Relaxed structures from a DFT study of these cases:
- a C dangling bond (backed by three Si) with B in place of the C near the interface of SiO2 on the polar faces of 4H-SiC
- a C dangling bond (backed by three Si) near the interface of SiO2 on the polar faces of 4H-SiC

They can include metastable forms and reference structures, such as a clean host or a free molecule. Learned potentials proposed many of the starting structures, and made any amorphous part.

A periodic cell (BC90H7O63Si120, charge +2), relaxed in HSE06:
281
Lattice="11.0972 0 0 -0.4268 11.089 0 -0.8096 0.6209 25.9901" pbc="T T T"
C 4.099 4.679 0.488
C 4.984 1.625 0.643
C 3.174 7.628 0.62
C 7.974 1.044 0.721
C 0.962 5.314 0.689
C 6.167 6.878 0.694
C 8.268 9.03 0.699
C 10.824 0.083 0.768
C 9.976 3.055 0.786
C 7.024 3.896 0.778
C 9.187 6.065 0.79
C 0.186 8.292 0.805
C 5.303 9.823 0.78
C 2.327 10.537 0.763
B 1.934 2.384 0.954
Si 3.753 2.953 1.214
Si 2.762 5.865 1.168
Si 5.749 5.161 1.292
Si 4.877 8.096 1.33
Si 7.029 10.331 1.269
Si 1.413 0.557 1.409
Si 6.617 2.178 1.358
Si 0.505 3.646 1.411
Si 8.712 4.333 1.398
Si 7.846 7.339 1.352
Si 1.901 8.807 1.352
Si 9.957 9.487 1.385
Si 4.035 11.053 1.367
Si 9.63 1.362 1.505
Si -0.245 6.612 1.452
C 2.749 5.844 3.116
C 6.599 2.152 3.238
C 3.624 2.901 3.164
C 5.729 5.116 3.191
C 7.878 7.318 3.231
C 4.878 8.074 3.212
C 1.906 8.803 3.235
C 7.035 10.314 3.188
C 4.036 11.038 3.241
C 1.464 0.656 3.284
C 9.601 1.386 3.334
C 0.614 3.611 3.275
C 8.732 4.359 3.264
C -0.222 6.57 3.29
C 9.998 9.516 3.262
Si 5.319 3.393 3.848
Si 2.346 4.132 3.821
Si 4.448 6.346 3.824
Si 6.588 8.576 3.836
Si 6.17 0.43 3.865
Si 3.188 1.177 3.857
Si 0.202 1.889 3.933
Si 8.296 2.633 3.898
Si 10.428 4.854 3.909
Si 7.431 5.6 3.862
Si 1.501 7.073 3.858
Si 9.573 7.808 3.901
Si 3.608 9.309 3.868
Si 0.613 10.01 3.899
Si 8.72 10.749 3.905
C 5.315 3.381 5.741
C 2.344 4.125 5.728
C 7.441 5.596 5.746
C 4.452 6.343 5.722
C 1.495 7.071 5.745
C 6.59 8.565 5.731
C 6.171 0.415 5.752
C 3.185 1.173 5.755
C 0.201 1.897 5.798
C 8.297 2.631 5.771
C 10.441 4.85 5.775
C 9.584 7.805 5.773
C 3.608 9.304 5.757
C 0.621 10.024 5.781
C 8.724 10.753 5.78
Si 1.485 0.666 6.408
Si 9.579 1.394 6.393
Si 6.586 2.134 6.381
Si 3.614 2.89 6.388
Si 0.643 3.627 6.387
Si 8.725 4.359 6.379
Si 5.728 5.111 6.363
Si 2.765 5.841 6.386
Si -0.213 6.579 6.378
Si 7.863 7.327 6.367
Si 4.885 8.066 6.372
Si 1.912 8.795 6.395
Si 10.011 9.53 6.408
Si 7.015 10.276 6.4
Si 4.038 11.025 6.393
C 8.731 4.358 8.249
C 5.726 5.113 8.24
C -0.21 6.582 8.246
C 7.861 7.334 8.236
C 1.48 0.671 8.291
C 9.576 1.39 8.259
C 6.58 2.125 8.257
C 3.614 2.886 8.281
C 0.646 3.629 8.259
C 2.76 5.842 8.276
C 4.887 8.065 8.262
C 1.909 8.797 8.278
C 10.011 9.535 8.284
C 7.014 10.28 8.285
C 4.035 11.021 8.284
Si 6.991 3.855 8.838
Si 9.165 6.116 8.828
Si 7.875 0.916 8.922
Si 4.884 1.65 8.945
Si 1.914 2.4 8.93
Si 10.042 3.105 8.856
Si 4.035 4.606 8.922
Si 1.057 5.345 8.918
Si 6.165 6.831 8.892
Si 3.193 7.564 8.921
Si 0.202 8.3 8.907
Si 8.297 9.046 8.909
Si 5.309 9.783 8.926
Si 2.335 10.521 8.92
Si -0.66 11.266 8.915
C 10.055 3.091 10.713
C 6.981 3.847 10.682
C 9.163 6.122 10.67
C 7.878 0.923 10.824
C 1.909 2.411 10.828
C 4.039 4.609 10.82
C 1.054 5.342 10.819
C 6.166 6.831 10.781
C 3.194 7.567 10.819
C 0.195 8.295 10.789
C 8.295 9.045 10.796
C 5.309 9.784 10.823
C 2.328 10.524 10.801
C -0.668 11.276 10.798
C 4.879 1.65 10.866
Si 8.726 4.36 11.095
Si 1.471 0.678 11.414
Si 5.769 5.096 11.393
Si -0.26 6.562 11.405
Si 7.879 7.302 11.394
Si 1.895 8.801 11.425
Si 10.011 9.544 11.402
Si 7.017 10.282 11.448
Si 9.584 1.427 11.467
Si 6.603 2.166 11.459
Si 3.6 2.904 11.51
Si 0.603 3.624 11.468
Si 2.764 5.846 11.462
Si 4.9 8.063 11.472
Si 4.02 11 11.489
C 8.747 4.329 12.815
C 1.478 0.676 13.263
C 5.823 5.077 13.264
C -0.283 6.528 13.297
C 7.905 7.263 13.28
C 1.88 8.793 13.291
C 10.019 9.555 13.263
C 7.021 10.277 13.328
C 9.585 1.448 13.43
C 6.623 2.175 13.381
C 0.567 3.623 13.408
C 2.788 5.857 13.358
C 4.923 8.052 13.403
C 4.021 10.976 13.402
C 3.584 2.921 13.46
Si 7.64 5.434 13.798
Si 8.355 2.88 13.882
Si 10.194 4.791 13.852
Si 4.558 6.296 13.929
Si 1.422 7.071 13.902
Si 9.597 7.813 13.852
Si 0.619 10.046 13.89
Si 8.729 10.772 13.937
Si 6.168 0.429 13.976
Si 3.162 1.147 13.968
Si 0.226 1.871 14.002
Si 5.35 3.414 13.969
Si 6.666 8.525 13.967
Si 3.555 9.212 14.043
Si 2.245 4.197 14.052
C 8.718 4.407 15.133
H 1.259 7.142 15.348
O 4.802 6.157 15.548
O 9.541 7.942 15.476
O 0.671 10.216 15.527
O 6.058 0.447 15.584
O 2.953 1.026 15.591
O 5.517 3.63 15.59
O 6.997 8.557 15.589
O 3.32 8.93 15.649
O 8.738 10.508 15.56
O 0.431 1.657 15.652
O 1.981 4.486 15.657
Si 8.491 9 16.135
Si 1.53 0.543 16.226
H 8.698 4.449 16.218
Si 5.183 4.911 16.527
H 10.406 1.778 17.113
Si 2.392 5.133 17.1
O 2.437 6.746 17.081
Si 3.071 8.241 17.117
Si 6.221 0.746 17.154
O 7.454 1.771 17.319
O 3.87 4.563 17.395
O 6.265 5.273 17.659
O 8.755 8.944 17.697
O 4.889 1.455 17.755
O 4.531 8.183 17.787
O 1.225 11.494 17.821
O 6.071 10.397 17.854
O 10.015 1.544 17.963
O 2.073 9.096 18.058
O 1.5 4.583 18.329
Si 8.604 2.163 18.384
O 8.713 3.785 18.497
Si 5.575 9.063 18.633
O 8.948 6.48 18.709
Si 8.386 7.983 18.939
Si 1.472 10.316 18.936
O 6.776 8.065 19.038
Si 4.549 2.214 19.151
O 2.988 2.603 19.277
Si 5.873 5.034 19.256
O 5.477 3.482 19.42
Si 8.692 5.073 19.48
O 0.059 10.021 19.646
Si 1.882 3.704 19.651
H 4.824 5.934 19.726
O 8.162 1.48 19.784
O 4.858 9.554 19.978
O 7.22 5.225 20.134
O 0.531 3.002 20.2
O 2.503 10.649 20.161
O 4.948 1.16 20.3
O 9.041 8.593 20.269
O 9.781 4.847 20.645
Si 4.052 10.756 20.661
Si 10.082 9.698 20.803
O 2.433 4.656 20.875
Si 8.671 1.172 21.275
Si -0.517 3.597 21.291
O 9.24 10.983 21.307
O 9.542 2.461 21.753
O 1.063 6.708 21.764
O -0.238 9.034 22.066
O 7.351 0.939 22.213
Si 1.651 5.249 22.164
O 4.523 10.654 22.214
O 0.406 4.232 22.492
Si 0.2 7.655 22.743
Si 5.617 11.52 23.043
O 9.972 6.812 23.209
O 2.536 5.499 23.508
O 5.194 1.551 23.817
O 1.143 7.945 24.042
O 8.825 4.47 24.117
O 4.152 3.714 24.251
O 5.1 6.011 24.297
O 3.938 8.196 24.277
O 6.688 8.257 24.284
O 2.401 10.146 24.343
O 8.71 10.378 24.344
O 6.158 10.668 24.303
O 2.595 1.635 24.436
O 9.765 2.039 24.357
O 0 11.246 24.353
Si 9.573 5.891 24.452
Si 3.704 5.195 24.579
Si 4.086 2.212 24.745
Si 5.326 7.531 24.807
Si 2.443 8.584 24.75
Si 7.309 9.687 24.825
Si 1.499 11.336 24.91
Si 9.629 11.623 24.887
Si 8.781 3.126 25.044
O 7.433 2.147 25.343
O -0.117 5.718 25.304
O 8.546 6.767 25.366
H 6.251 4.503 25.674
H -0.644 8.861 25.701
H 4.466 10.458 25.677
